Relaxed structures from a DFT study of Ga on Si's site next to interstitial Na in Si (Fd-3m)

They can include metastable forms, forms that only their symmetry keeps from distorting, and reference structures, such as a clean host or a free molecule. Many lattices were held, and may come from another functional. Learned potentials proposed many of the starting structures, and made any amorphous part.

A supercell with the defect (1 Ga, 1 Na and 215 Si atoms), relaxed in r2SCAN:
217
Lattice="16.3327 0 0 0 0 16.3327 0 -16.3327 0" pbc="T T T"
Si 6.11 -15.638 0.619
Si 3.334 -12.861 0.624
Si 8.936 -2.132 0.592
Si 0.674 -15.652 0.678
Si 11.569 -15.655 0.679
Si 8.848 -12.937 0.68
Si 14.29 -12.929 0.679
Si 0.667 -10.194 0.676
Si 6.124 -10.201 0.677
Si 11.57 -10.208 0.68
Si 3.402 -7.485 0.679
Si 8.848 -7.486 0.679
Si 14.296 -7.491 0.678
Si 0.68 -4.765 0.68
Si 6.127 -4.764 0.678
Si 11.594 -4.789 0.68
Si 3.409 -2.043 0.679
Si 14.29 -2.043 0.68
Si 4.68 -14.206 1.945
Ga 7.593 -0.785 1.935
Si 10.231 -14.275 2.049
Si 15.649 -14.291 2.04
Si 7.497 -11.556 2.031
Si 12.941 -11.557 2.041
Si 2.015 -11.541 2.045
Si 4.764 -8.843 2.04
Si 10.212 -8.844 2.039
Si 15.649 -8.843 2.042
Si 2.031 -6.135 2.041
Si 7.488 -6.124 2.04
Si 12.945 -6.139 2.04
Si 4.749 -3.425 2.048
Si 10.24 -3.434 2.03
Si 15.65 -3.406 2.04
Si 2.03 -0.69 2.031
Si 12.93 -0.682 2.04
Si 3.358 -15.653 3.403
Na 6.149 -15.676 3.379
Si 14.289 -15.653 3.402
Si 8.909 -15.637 3.418
Si 0.672 -12.927 3.402
Si 6.125 -12.885 3.402
Si 11.589 -12.917 3.399
Si 3.399 -10.2 3.402
Si 8.85 -10.201 3.403
Si 14.294 -10.202 3.403
Si 0.675 -7.489 3.403
Si 6.126 -7.484 3.402
Si 11.571 -7.486 3.403
Si 3.389 -4.783 3.399
Si 8.849 -4.764 3.4
Si 14.291 -4.766 3.403
Si 6.109 -2.104 3.418
Si 0.674 -2.045 3.403
Si 11.569 -2.044 3.4
Si 2.027 -14.283 4.771
Si 12.933 -14.289 4.765
Si 7.583 -14.206 4.848
Si 4.757 -11.554 4.771
Si 15.65 -11.565 4.765
Si 10.231 -11.549 4.758
Si 2.039 -8.844 4.765
Si 7.487 -8.843 4.764
Si 12.934 -8.842 4.763
Si 4.763 -6.127 4.765
Si 10.209 -6.124 4.761
Si 15.648 -6.128 4.763
Si 2.022 -3.425 4.759
Si 7.479 -3.425 4.779
Si 12.93 -3.403 4.761
Si 4.678 -0.778 4.85
Si 10.231 -0.673 4.78
Si 15.649 -0.682 4.764
Si 0.672 -15.654 6.129
Si 11.589 -15.656 6.139
Si 3.401 -12.929 6.126
Si 14.292 -12.929 6.126
Si 0.68 -10.208 6.125
Si 6.126 -10.2 6.129
Si 11.58 -10.197 6.129
Si 3.402 -7.487 6.126
Si 8.849 -7.485 6.126
Si 14.29 -7.486 6.126
Si 0.67 -4.775 6.129
Si 6.129 -4.783 6.138
Si 11.568 -4.763 6.124
Si 8.848 -2.043 6.118
Si 14.29 -2.044 6.126
Si 6.124 -15.652 6.17
Si 8.903 -12.861 6.194
Si 3.333 -2.099 6.195
Si 4.757 -14.283 7.5
Si 10.23 -14.295 7.506
Si 15.65 -14.289 7.489
Si 2.041 -11.568 7.487
Si 12.933 -11.568 7.487
Si 7.482 -11.541 7.513
Si 4.762 -8.844 7.489
Si 10.21 -8.844 7.486
Si 15.652 -8.846 7.486
Si 2.041 -6.127 7.487
Si 7.487 -6.135 7.497
Si 12.93 -6.124 7.485
Si 4.769 -3.425 7.505
Si 10.207 -3.401 7.484
Si 15.65 -3.405 7.487
Si 2.014 -0.677 7.513
Si 7.496 -0.69 7.497
Si 12.942 -0.682 7.497
Si 0.68 -12.93 8.848
Si 3.402 -10.208 8.847
Si 14.292 -10.207 8.848
Si 0.68 -7.487 8.848
Si 11.57 -7.485 8.847
Si 8.848 -4.765 8.847
Si 14.29 -4.766 8.847
Si 11.569 -2.043 8.847
Si 3.399 -15.654 8.855
Si 8.85 -15.652 8.854
Si 14.294 -15.652 8.853
Si 6.126 -12.927 8.855
Si 11.58 -12.927 8.858
Si 8.852 -10.194 8.861
Si 6.125 -7.489 8.853
Si 3.399 -4.775 8.858
Si 0.666 -2.047 8.862
Si 6.124 -2.045 8.854
Si 2.038 -14.289 10.21
Si 7.487 -14.291 10.211
Si 12.934 -14.291 10.213
Si 4.762 -11.565 10.21
Si 10.21 -11.568 10.211
Si 15.652 -11.568 10.208
Si 2.041 -8.846 10.208
Si 7.486 -8.843 10.211
Si 12.931 -8.847 10.208
Si 4.764 -6.128 10.212
Si 10.21 -6.125 10.207
Si 15.652 -6.125 10.208
Si 2.041 -3.405 10.211
Si 7.488 -3.406 10.21
Si 12.931 -3.404 10.207
Si 4.764 -0.682 10.211
Si 10.211 -0.682 10.21
Si 15.649 -0.681 10.212
Si 0.674 -15.652 11.566
Si 6.125 -15.653 11.571
Si 11.571 -15.653 11.57
Si 3.401 -12.929 11.568
Si 8.849 -12.929 11.57
Si 14.29 -12.929 11.57
Si 0.679 -10.207 11.568
Si 6.125 -10.202 11.566
Si 11.57 -10.208 11.57
Si 3.401 -7.486 11.57
Si 8.85 -7.491 11.564
Si 14.291 -7.486 11.569
Si 0.68 -4.766 11.571
Si 6.125 -4.766 11.57
Si 11.57 -4.766 11.567
Si 3.401 -2.044 11.57
Si 8.848 -2.043 11.57
Si 14.295 -2.045 11.565
Si 4.762 -14.289 12.927
Si 10.208 -14.293 12.931
Si 15.648 -14.291 12.926
Si 2.041 -11.568 12.927
Si 7.487 -11.557 12.919
Si 12.929 -11.57 12.931
Si 4.764 -8.842 12.926
Si 10.21 -8.848 12.929
Si 15.652 -8.847 12.93
Si 2.043 -6.124 12.931
Si 7.487 -6.139 12.915
Si 12.931 -6.125 12.929
Si 4.766 -3.403 12.931
Si 10.211 -3.405 12.927
Si 15.653 -3.404 12.93
Si 2.03 -0.682 12.919
Si 7.487 -0.682 12.93
Si 12.945 -0.682 12.916
Si 3.388 -15.656 14.272
Si 8.849 -15.655 14.292
Si 14.29 -15.653 14.289
Si 0.669 -12.927 14.281
Si 6.129 -12.917 14.272
Si 11.568 -12.932 14.292
Si 3.399 -10.197 14.281
Si 8.848 -10.208 14.29
Si 14.29 -10.208 14.29
Si 0.68 -7.485 14.29
Si 6.125 -7.486 14.289
Si 11.57 -7.488 14.29
Si 3.404 -4.763 14.292
Si 8.847 -4.789 14.266
Si 14.293 -4.766 14.29
Si 0.68 -2.043 14.291
Si 6.127 -2.044 14.292
Si 11.593 -2.042 14.267
Si 2.022 -14.295 15.63
Si 7.479 -14.275 15.63
Si 4.769 -11.549 15.629
Si 7.488 -8.844 15.649
Si 10.211 -6.128 15.649
Si 7.498 -3.434 15.62
Si 12.933 -3.405 15.649
Si 4.748 -0.672 15.629
Si 10.239 -0.691 15.621
Si 15.65 -0.682 15.649
Si 12.929 -14.293 15.652
Si 10.207 -11.57 15.653
Si 15.649 -11.568 15.65
Si 2.041 -8.844 15.65
Si 12.931 -8.848 15.65
Si 4.766 -6.124 15.652
Si 15.653 -6.125 15.65
Si 2.044 -3.401 15.653
